Relaxed structures from a DFT study of the aqueous equilibrium [Pd(OH)4(H2O)2] ⇌ [Pd(OH)5(H2O)]⁻ + H⁺

They can include metastable forms and fragments. Learned potentials proposed many of the starting structures.

A dissolved species (8 H, 6 O and 1 Pd atoms, singlet), relaxed in B3LYP-D4 in a continuum of water:
15
pbc="F F F"
Pd 0 0.036 0.167
O 0.552 1.245 1.574
O 1.887 -0.42 -0.275
O -1.93 0.426 0.483
O -0.058 -1.419 1.439
O 0.051 1.682 -1.17
O -0.592 -1.211 -1.438
H 0.575 0.69 2.374
H 2.433 0.114 0.326
H -1.98 0.852 1.354
H 0.839 -1.796 1.388
H 0.47 1.438 -2.015
H -0.861 1.944 -1.393
H 0.052 -1.929 -1.573
H -1.437 -1.653 -1.24

A dissolved species (8 H, 6 O and 1 Pd atoms, singlet), relaxed in B3LYP-D4 in a continuum of water:
15
pbc="F F F"
Pd 0.08 0.207 -0.056
O 1.146 -1.613 0.187
O -0.902 1.854 -0.301
O -1.734 -0.708 0.548
O 0.446 0.611 1.862
O 1.71 1.106 -0.579
O -0.245 -0.334 -1.945
H -0.778 0.38 -2.331
H -0.23 2.495 -0.594
H -1.689 -0.95 1.491
H 0.554 -2.386 0.143
H 1.742 0.968 -1.543
H 0.252 1.555 1.98
H 1.55 -1.647 1.073
H -1.903 -1.538 0.066

A dissolved species (8 H, 6 O and 1 Pd atoms, singlet), relaxed in B3LYP-D4 in a continuum of water:
15
pbc="F F F"
Pd -0.04 -0.242 0.009
O 1.858 -0.855 -0.034
O -1.891 0.478 0.145
O 0.488 1.292 -1.354
O -0.511 -1.694 1.196
O -0.512 -1.344 -1.508
O 0.471 0.982 1.665
H -0.073 1.789 1.688
H -1.455 -1.534 1.379
H -2.385 0.067 -0.583
H 1.881 -1.604 -0.65
H -0.787 -2.191 -1.115
H 0.107 2.151 -1.094
H 1.454 1.417 -1.353
H 1.395 1.287 1.611

A dissolved species with 12 outer waters (32 H, 18 O and 1 Pd atoms, singlet), relaxed in B3LYP-D4 in a continuum of water:
51
pbc="F F F"
Pd 0.494 0.649 0.5
O 1.278 2.373 0.992
O 2.304 -0.163 0.217
O -1.345 1.409 0.772
O 0.43 0.052 2.373
O 0.514 1.31 -1.464
O -0.337 -1.133 -0.159
H 1.134 2.49 1.956
H 2.943 0.576 0.125
H -1.283 2.059 1.49
H 1.228 -0.498 2.53
H 0.735 0.549 -2.107
H -0.415 1.588 -1.704
H 0.141 -1.945 0.202
H -1.283 -1.18 0.139
O 2.62 -1.736 2.311
H 3.488 -1.783 2.738
H 2.719 -1.14 1.517
O 0.566 2.341 3.782
H 0.502 1.42 3.42
H 1.314 2.322 4.397
O -1.584 -1.654 3.087
H -0.844 -1.052 2.812
H -1.217 -2.547 3.006
O 1.04 -3.251 0.579
H 1.595 -2.927 1.321
H 1.63 -3.152 -0.2
O -3.276 -0.574 -1.953
H -4.202 -0.661 -2.225
H -3.255 -0.801 -0.997
O 2.55 -2.162 -1.509
H 2.539 -1.381 -0.883
H 3.483 -2.331 -1.71
O -2.085 1.948 -1.716
H -2.554 1.109 -1.931
H -1.972 1.898 -0.729
O -3.474 4.166 -2.593
H -3.003 3.367 -2.253
H -4.281 4.218 -2.06
O -1.4 -1.837 -3.528
H -2.087 -1.438 -2.942
H -1.346 -2.765 -3.255
O 1.021 -0.58 -3.177
H 1.596 -1.225 -2.703
H 0.159 -1.049 -3.305
O -2.859 -0.789 0.792
H -2.466 0.117 0.899
H -2.623 -1.241 1.635
O 3.812 2.267 0.124
H 2.921 2.451 0.522
H 4.435 2.318 0.864

A dissolved species with 12 outer waters (32 H, 18 O and 1 Pd atoms, singlet), relaxed in B3LYP-D4 in a continuum of water:
51
pbc="F F F"
Pd 0.632 -0.231 0.352
O 0.859 1.251 1.596
O 2.624 -0.288 0.157
O -1.366 -0.202 0.518
O 0.649 -1.542 1.796
O 0.576 1.165 -1.198
O 0.469 -1.733 -1.081
H 0.176 1.18 2.312
H 2.947 0.564 0.492
H -1.591 -0.076 1.453
H 1.56 -1.9 1.855
H 0.967 0.784 -2.043
H -0.377 1.393 -1.394
H 1.108 -2.489 -0.963
H -0.467 -2.091 -1.115
O -2.064 1.509 -1.36
H -1.977 0.901 -0.574
H -2.287 2.383 -0.968
O 1.702 0.255 -3.42
H 1.098 -0.32 -3.912
H 2.41 -0.346 -3.078
O 2.445 -3.537 -0.976
H 2.996 -2.914 -1.508
H 2.364 -4.345 -1.505
O -0.981 -1.458 3.91
H -0.374 -1.527 3.125
H -1.775 -1.953 3.661
O 3.546 -1.295 -2.107
H 4.491 -1.118 -2.225
H 3.281 -0.843 -1.253
O 3.362 -2.494 1.535
H 3.145 -3.129 0.826
H 3.273 -1.625 1.068
O -2.124 -2.249 -1.04
H -2.447 -1.736 -1.817
H -2.049 -1.559 -0.334
O -1.032 1.285 3.598
H -1.865 1.575 3.158
H -1.146 0.325 3.785
O -2.968 -0.484 -3.059
H -2.401 -0.492 -3.845
H -2.701 0.323 -2.561
O -2.314 3.743 0.242
H -1.337 3.827 0.421
H -2.644 4.644 0.106
O 0.338 3.745 0.748
H 0.54 2.8 0.998
H 0.824 3.891 -0.078
O -3.319 2.197 2.292
H -3.774 1.462 1.853
H -3 2.771 1.555

A dissolved species with 12 outer waters (32 H, 18 O and 1 Pd atoms, singlet), relaxed in B3LYP-D4 in a continuum of water:
51
pbc="F F F"
Pd -0.196 1.056 -0.358
O 0.116 2.403 1.012
O 1.738 0.942 -0.777
O -2.197 1.15 -0.023
O -0.123 -0.39 0.947
O -0.312 2.661 -1.687
O -0.518 -0.313 -1.925
H 0.285 1.951 1.874
H 2.159 1.737 -0.398
H -2.332 1.035 0.935
H 0.788 -0.753 1.015
H -0.243 2.326 -2.627
H -1.215 3.086 -1.597
H 0.078 -1.124 -1.912
H -1.458 -0.649 -1.873
O 3.284 -1.207 -1.063
H 2.668 -1.764 -1.581
H 2.763 -0.365 -0.956
O -3.045 -0.921 -1.411
H -2.926 -0.101 -0.848
H -3.749 -0.727 -2.048
O 0.435 -3.897 0.171
H 0.371 -4.861 0.245
H -0.477 -3.534 0.336
O 2.503 3.516 0.433
H 3.066 3.421 1.215
H 1.605 3.209 0.727
O 0.998 -2.483 -2.07
H 0.816 -2.97 -2.888
H 0.802 -3.11 -1.327
O -2.763 3.495 -1.099
H -3.422 3.396 -1.803
H -2.743 2.617 -0.622
O 2.447 -0.498 3.579
H 2.333 -1.092 2.8
H 2.423 -1.083 4.351
O -1.853 0.313 2.899
H -2.335 -0.449 3.252
H -1.193 -0.062 2.265
O 2.168 -2.007 1.312
H 1.607 -2.766 1.039
H 2.687 -1.771 0.503
O -0.067 1.435 -4.038
H -0.256 0.622 -3.52
H -0.814 1.528 -4.65
O 0.58 1.539 3.641
H -0.298 1.111 3.684
H 1.224 0.791 3.637
O -1.808 -2.493 0.627
H -1.225 -1.697 0.731
H -2.378 -2.251 -0.127

A dissolved species (7 H, 6 O and 1 Pd atoms, charge -1, singlet), relaxed in B3LYP-D4 in a continuum of water:
14
pbc="F F F"
Pd -0.03 -0.156 -0.006
O -1.78 -0.455 -0.926
O -0.878 -0.891 1.654
O 0.568 -1.911 -0.582
O -0.63 1.794 0.587
O 1.674 0.12 1.007
O 0.741 0.662 -1.657
H -1.65 -0.083 -1.813
H -0.147 -1.014 2.28
H -0.217 -2.271 -1.032
H -1.267 1.707 1.32
H 0.149 2.227 0.981
H 2.33 0.35 0.329
H 1.134 -0.08 -2.143

A dissolved species (7 H, 6 O and 1 Pd atoms, charge -1, singlet), relaxed in B3LYP-D4 in a continuum of water:
14
pbc="F F F"
Pd 0.165 0.007 0.046
O -0.133 0.112 -1.927
O 0.921 1.864 -0.003
O -0.679 -1.801 0.143
O -1.758 0.836 0.411
O 0.489 0.004 2.023
O 1.902 -0.803 -0.269
H 0.247 -0.892 2.308
H 0.054 -2.427 0.031
H 1.051 2.063 -0.943
H 1.959 -0.828 -1.24
H -0.574 -0.724 -2.149
H -1.917 0.802 1.372
H -1.727 1.786 0.195

A dissolved species (7 H, 6 O and 1 Pd atoms, charge -1, singlet), relaxed in B3LYP-D4 in a continuum of water:
14
pbc="F F F"
Pd -0.031 -0.017 0.101
O 0.387 -0.846 1.806
O -0.538 0.879 -1.755
O 1.48 1.266 0.363
O -1.55 -1.293 -0.178
O -1.279 1.279 0.976
O 1.197 -1.261 -0.876
H 0.202 0.804 -2.384
H -1.26 0.351 -2.141
H 1.066 2.025 0.805
H 1.145 -0.325 2.125
H -1.131 -2.081 -0.56
H -1.335 0.99 1.901
H 1.649 -1.769 -0.183

A dissolved species (7 H, 6 O and 1 Pd atoms, charge -1, singlet), relaxed in B3LYP-D4 in a continuum of water:
14
pbc="F F F"
Pd -0.066 -0.079 -0.035
O -0.561 -1.942 0.199
O 0.461 1.954 -0.336
O -0.655 0.307 1.836
O 0.53 -0.447 -1.912
O 1.795 -0.431 0.614
O -1.899 0.381 -0.697
H -1.589 0.555 1.737
H 1.108 2.244 0.333
H 1.777 -1.341 0.95
H 1.435 -0.782 -1.807
H -2.351 -0.471 -0.799
H -0.912 -1.964 1.106
H 0.927 2.016 -1.19

A dissolved species (5 H, 5 O and 1 Pd atoms, charge -1, singlet), relaxed in B3LYP-D4 in a continuum of water:
11
pbc="F F F"
Pd -0.187 0.285 -0.123
O -0.027 -0.88 -1.735
O -1.96 -0.534 0.288
O 1.445 1.281 -0.698
O 0.791 -0.988 0.938
O -0.448 1.58 1.373
H 0.851 -0.7 -2.108
H -1.16 1.22 1.927
H 1.743 1.794 0.071
H 0.965 -1.707 0.301
H -2.012 -1.351 -0.233

A dissolved species (5 H, 5 O and 1 Pd atoms, charge -1, singlet), relaxed in B3LYP-D4 in a continuum of water:
11
pbc="F F F"
Pd -0.32 -0.273 0.074
O 1.176 -1.241 -0.832
O -1.111 0.218 -1.693
O 0.287 -0.889 1.87
O 0.71 1.351 0.086
O -1.967 0.472 0.916
H -1.798 0.505 1.871
H 1.177 -1.252 1.736
H -0.463 -0.085 -2.35
H 0.413 1.794 -0.732
H 1.898 -0.602 -0.947

A dissolved species (5 H, 5 O and 1 Pd atoms, charge -1, singlet), relaxed in B3LYP-D4 in a continuum of water:
11
pbc="F F F"
Pd -0.101 -0.4 -0.189
O -1.512 -1.638 0.481
O 1.002 -0.85 1.415
O 1.332 0.692 -1.049
O -0.823 1.183 0.631
O -1.165 -0.233 -1.869
H -1.281 -1.821 1.406
H -0.713 0.433 -2.412
H 1.464 -0.048 1.707
H 2.044 0.795 -0.396
H -0.247 1.887 0.275

A dissolved species (7 H, 6 O and 1 Pd atoms, charge -1, singlet), relaxed in B3LYP-D4 in a continuum of water:
14
pbc="F F F"
Pd 0 -0.111 0.078
O -0.255 1.792 0.633
O 0.253 -2.013 -0.5
O -1.008 0.27 -1.752
O 1.725 0.393 -0.805
O -1.777 -0.581 0.87
O 0.899 -0.495 1.755
H -0.513 -2.476 -0.124
H 2.414 0.183 -0.155
H 0.56 2.231 0.338
H -1.131 1.231 -1.852
H -1.59 -0.785 1.801
H 0.877 0.36 2.219
H -0.454 0 -2.507

A dissolved species (7 H, 6 O and 1 Pd atoms, charge -1, singlet), relaxed in B3LYP-D4 in a continuum of water:
14
pbc="F F F"
Pd -0.101 0.066 -0.198
O -0.004 -1.93 -0.192
O -0.569 0.104 1.744
O -1.985 -0.017 -0.667
O 0.384 0.132 -2.14
O 1.97 0.088 0.287
O -0.094 2.07 -0.214
H -0.65 -0.83 1.994
H -0.904 -2.224 -0.408
H -0.416 2.334 0.662
H 2.057 -0.015 1.252
H 0.424 -0.8 -2.41
H -2.432 0.045 0.194
H 2.322 0.976 0.096

A dissolved species (7 H, 6 O and 1 Pd atoms, charge -1, singlet), relaxed in B3LYP-D4 in a continuum of water:
14
pbc="F F F"
Pd -0.012 0.161 -0.143
O 1.299 1.462 0.624
O -1.393 -1.122 -0.818
O 1.15 -1.361 0.422
O 0.889 0.227 -1.862
O -1.202 1.675 -0.703
O -0.987 0.149 1.748
H 1.876 1.704 -0.118
H -0.948 -1.982 -0.874
H 1.945 -0.936 0.782
H 1.503 -0.526 -1.818
H -1.868 1.268 -1.281
H -1.809 -0.367 1.66
H -0.441 -0.352 2.381

A dissolved species (7 H, 6 O and 1 Pd atoms, charge -1, singlet), relaxed in B3LYP-D4 in a continuum of water:
14
pbc="F F F"
Pd 0.162 0.105 0.14
O -0.594 1.681 -0.837
O -1.149 0.289 1.647
O 1.532 -0.082 -1.304
O 1.351 1.248 1.168
O -1.203 -1.145 -0.9
O 0.923 -1.549 0.97
H 2.165 1.265 0.635
H -1.975 -0.106 1.328
H 1.411 0.701 -1.865
H 0.505 -1.593 1.845
H -0.891 -2.064 -0.807
H -1.055 2.206 -0.164
H -1.182 -0.956 -1.855

A dissolved species with 12 outer waters (31 H, 18 O and 1 Pd atoms, charge -1, singlet), relaxed in B3LYP-D4 in a continuum of water:
50
pbc="F F F"
Pd 0.757 0.003 -0.107
O -0.892 -0.642 -1.035
O 0.284 -1.055 1.529
O 1.824 -1.488 -0.78
O -0.325 1.663 0.565
O 2.38 0.674 0.879
O 1.234 1.096 -1.725
H -0.736 -1.571 -1.297
H 1.131 -1.428 1.846
H 1.216 -2.241 -0.935
H -1.188 1.427 1.018
H 0.212 2.103 1.28
H 3.014 1 0.209
H 1.144 0.49 -2.479
O -2.214 0.906 -2.802
H -1.748 1.767 -2.721
H -1.689 0.312 -2.203
O 3.904 1.519 -1.468
H 2.936 1.462 -1.673
H 4.209 0.597 -1.618
O -4.666 0.484 -1.692
H -3.809 0.745 -2.12
H -5.027 1.307 -1.328
O 4.322 -1.252 -1.73
H 4.33 -1.545 -2.653
H 3.385 -1.38 -1.426
O -1.487 -3.054 1.268
H -2.303 -2.585 1.016
H -0.827 -2.314 1.392
O 3.095 -1.432 2.357
H 2.951 -0.607 1.816
H 3.159 -1.122 3.272
O 1.273 2.402 2.604
H 1.86 1.805 2.068
H 0.745 1.779 3.155
O -0.22 -3.415 -1.126
H -0.484 -4.164 -1.679
H -0.743 -3.476 -0.287
O -3.21 -0.889 0.27
H -2.331 -0.796 -0.196
H -3.851 -0.494 -0.364
O -0.445 0.432 3.665
H -0.143 -0.137 2.906
H -1.29 0.782 3.322
O -0.467 3.079 -2.391
H -0.71 3.543 -1.576
H 0.178 2.378 -2.096
O -2.575 1.13 1.894
H -2.929 0.366 1.356
H -3.234 1.837 1.82

A dissolved species with 12 outer waters (31 H, 18 O and 1 Pd atoms, charge -1, singlet), relaxed in B3LYP-D4 in a continuum of water:
50
pbc="F F F"
Pd -0.205 0.078 -0.067
O -2.097 0.322 -0.705
O -0.929 -0.886 1.536
O -0.046 -1.634 -1.026
O -0.41 1.914 0.866
O 1.634 -0.2 0.668
O 0.486 1.113 -1.646
H -2.085 1.064 -1.342
H -0.203 -1.44 1.884
H -0.963 -1.889 -1.272
H -0.914 1.792 1.721
H 0.455 2.399 1.066
H 2.281 -0.212 -0.07
H 0.796 0.466 -2.307
O -1.581 2.532 -2.552
H -0.741 2.051 -2.313
H -1.769 2.272 -3.466
O -3.267 -2.215 1.325
H -3.854 -1.436 1.331
H -2.367 -1.797 1.397
O -1.888 1.151 2.96
H -2.759 1.168 2.507
H -1.511 0.29 2.632
O 0.84 -3.961 0.037
H 0.049 -4.51 0.143
H 0.504 -3.101 -0.331
O 1.664 -1.194 -3.011
H 1.537 -1.721 -3.813
H 0.992 -1.511 -2.347
O -2.836 -2.116 -1.495
H -3.071 -2.404 -0.586
H -2.688 -1.144 -1.352
O 2.68 2.526 -1.226
H 1.816 2.045 -1.404
H 2.766 3.188 -1.928
O 1.519 -2.379 2.257
H 1.702 -1.602 1.669
H 1.322 -3.093 1.613
O 3.661 -0.14 -1.373
H 3.505 0.825 -1.436
H 3.074 -0.53 -2.057
O 1.816 3.242 1.295
H 2.27 2.598 1.89
H 2.23 3.1 0.411
O -3.998 0.643 1.158
H -3.308 0.583 0.438
H -4.695 1.215 0.804
O 2.675 1.093 2.756
H 2.294 0.58 1.988
H 3.615 0.863 2.774

A dissolved species with 12 outer waters (31 H, 18 O and 1 Pd atoms, charge -1, singlet), relaxed in B3LYP-D4 in a continuum of water:
50
pbc="F F F"
Pd 0.17 -0.902 0.023
O -1.374 -1.092 -1.229
O -0.981 -1.929 1.302
O 0.947 -2.567 -0.654
O -0.601 0.933 0.675
O 1.651 -0.757 1.384
O 1.253 0.18 -1.275
H -1.098 -0.827 -2.131
H -0.418 -2.184 2.052
H 0.191 -3.184 -0.719
H -1.395 0.739 1.246
H 0.064 1.355 1.298
H 2.455 -1.105 0.967
H 1.521 -0.421 -1.995
O 1.481 -2.013 -3.296
H 0.667 -1.575 -3.617
H 1.259 -2.323 -2.384
O -2.602 2.668 -1.503
H -2.415 3.251 -0.752
H -2.972 1.842 -1.096
O -2.51 0 2.319
H -1.984 0.253 3.113
H -2.052 -0.831 2.004
O 2.857 3.516 1.078
H 3.134 2.844 0.401
H 3.67 3.752 1.549
O -1.676 -3.763 -1.378
H -1.564 -4.009 -2.308
H -1.656 -2.768 -1.374
O -3.539 0.294 -0.489
H -3.483 0.324 0.482
H -2.74 -0.24 -0.759
O 3.459 1.538 -0.676
H 2.628 1.011 -0.866
H 3.766 1.845 -1.542
O 0.819 -1.789 3.687
H 1.509 -2.214 4.216
H 1.27 -1.446 2.865
O -0.76 -0.409 -3.961
H -0.625 0.53 -3.669
H -1.54 -0.409 -4.534
O -0.556 0.573 4.276
H -0.097 -0.296 4.205
H 0.011 1.158 3.735
O 1.268 1.7 2.375
H 1.851 2.402 1.994
H 1.651 0.834 2.079
O -0.204 1.943 -2.742
H 0.311 1.37 -2.116
H -1.024 2.199 -2.259

A dissolved species with 12 outer waters (31 H, 18 O and 1 Pd atoms, charge -1, singlet), relaxed in B3LYP-D4 in a continuum of water:
50
pbc="F F F"
Pd 0.011 0.151 -0.297
O -1.797 0.007 -1.171
O -0.816 -0.586 1.377
O 0.529 -1.635 -0.901
O -0.516 2.097 0.219
O 1.754 0.286 0.673
O 0.819 0.907 -1.968
H -1.774 0.611 -1.941
H -0.104 -1.032 1.871
H -0.267 -2.054 -1.297
H -1.083 2.083 1.04
H 0.264 2.719 0.383
H 2.48 0.083 0.044
H 1.176 0.132 -2.433
O -3.213 -1.802 1.534
H -2.285 -1.448 1.469
H -3.737 -1.065 1.159
O -2.121 1.574 2.293
H -2.917 1.436 1.737
H -1.636 0.715 2.178
O -3.296 -3.934 -0.133
H -4.223 -4.102 -0.362
H -3.321 -3.167 0.5
O 2.735 2.75 -1.685
H 3.558 2.287 -1.469
H 2.055 2.026 -1.789
O 1.761 -1.683 2.461
H 1.848 -0.914 1.828
H 2.1 -1.359 3.308
O 3.915 -0.664 -0.905
H 4.772 -0.509 -0.481
H 3.623 -1.55 -0.578
O 2.668 -2.957 0.033
H 1.839 -2.542 -0.324
H 2.595 -2.772 0.989
O -1.897 -2.516 -2.096
H -2.011 -1.576 -1.8
H -2.412 -3.051 -1.45
O -3.911 0.655 0.327
H -3.136 0.464 -0.278
H -4.609 1.021 -0.235
O 1.501 3.752 0.556
H 2.034 3.476 -0.231
H 1.945 3.314 1.319
O -1.261 1.887 -3.339
H -1.298 1.458 -4.206
H -0.41 1.572 -2.93
O 2.45 2.075 2.523
H 2.208 1.381 1.846
H 3.409 1.999 2.631

A dissolved species with 12 outer waters (31 H, 18 O and 1 Pd atoms, charge -1, singlet), relaxed in B3LYP-D4 in a continuum of water:
50
pbc="F F F"
Pd -0.035 0.039 -0.101
O -1.858 0.149 -0.941
O -0.903 -0.757 1.523
O 0.292 -1.746 -0.844
O -0.353 1.967 0.623
O 1.764 -0.046 0.795
O 0.792 0.876 -1.723
H -1.811 0.863 -1.605
H -0.193 -1.147 2.068
H -0.56 -2.056 -1.222
H -1.017 1.917 1.372
H 0.51 2.321 0.993
H 2.361 -0.495 0.161
H 1.121 0.145 -2.27
O 0.099 4.751 -2.081
H -0.35 5.09 -1.292
H -0.422 3.954 -2.348
O -2.147 1.377 2.508
H -2.966 1.283 1.975
H -1.699 0.503 2.339
O 3.516 -4.004 0.259
H 4.068 -3.829 1.036
H 2.583 -3.939 0.59
O -4.015 0.433 0.619
H -4.72 0.85 0.102
H -3.228 0.377 0.006
O 2.312 3.125 -1.415
H 1.843 2.263 -1.546
H 1.616 3.789 -1.617
O -2.397 -2.376 -1.643
H -2.691 -2.611 -0.737
H -2.308 -1.391 -1.562
O 1.539 -1.622 2.906
H 1.572 -1.121 3.733
H 1.734 -0.972 2.17
O 2.143 2.567 1.292
H 2.327 2.909 0.384
H 2.208 1.582 1.174
O -3.076 -2.306 1.13
H -3.705 -1.571 1.004
H -2.222 -1.821 1.283
O 3.016 -1.695 -1.272
H 3.312 -2.485 -0.767
H 2.042 -1.811 -1.33
O -1.116 2.373 -2.771
H -1.229 2.227 -3.722
H -0.343 1.799 -2.498
O 0.91 -3.645 1.036
H 0.649 -2.957 0.371
H 1.035 -3.128 1.855

A dissolved species with 12 outer waters (31 H, 18 O and 1 Pd atoms, charge -1, singlet), relaxed in B3LYP-D4 in a continuum of water:
50
pbc="F F F"
Pd -0.388 0.604 0.024
O -2.069 0.54 -1.057
O -1.48 -0.219 1.507
O 0.159 -1.18 -0.592
O -0.936 2.529 0.616
O 1.239 0.678 1.215
O 0.618 1.49 -1.464
H -1.926 1.119 -1.831
H -0.861 -0.46 2.224
H -0.632 -1.579 -1.012
H -1.677 2.458 1.283
H -0.154 2.952 1.082
H 2.026 0.378 0.71
H 1.188 0.809 -1.877
O -4.019 -2.868 -3.668
H -4.914 -2.564 -3.458
H -3.462 -2.549 -2.915
O -2.851 -2.474 1.051
H -3.762 -2.297 1.328
H -2.355 -1.625 1.229
O 2.211 -0.778 -2.327
H 1.451 -1.082 -1.773
H 2.885 -0.554 -1.65
O -2.391 -2.02 -1.642
H -2.66 -2.333 -0.746
H -2.373 -1.026 -1.531
O 3.645 -0.21 -0.007
H 3.778 -1.12 0.368
H 4.458 0.281 0.182
O 1.042 -2.887 1.33
H 0.694 -2.274 0.63
H 0.95 -2.362 2.152
O -1.2 2.369 -3.204
H -1.087 1.897 -4.042
H -0.439 2.067 -2.633
O 1.368 3.3 1.679
H 1.745 3.602 0.821
H 1.478 2.31 1.625
O 0.726 -0.882 3.256
H 1.055 -0.559 4.108
H 1.048 -0.238 2.556
O -2.907 1.864 2.284
H -2.458 0.984 2.118
H -2.746 2.067 3.218
O 2.167 3.622 -0.964
H 1.586 2.834 -1.161
H 1.766 4.357 -1.451
O 3.727 -2.733 0.99
H 2.744 -2.856 1.098
H 3.991 -3.384 0.322
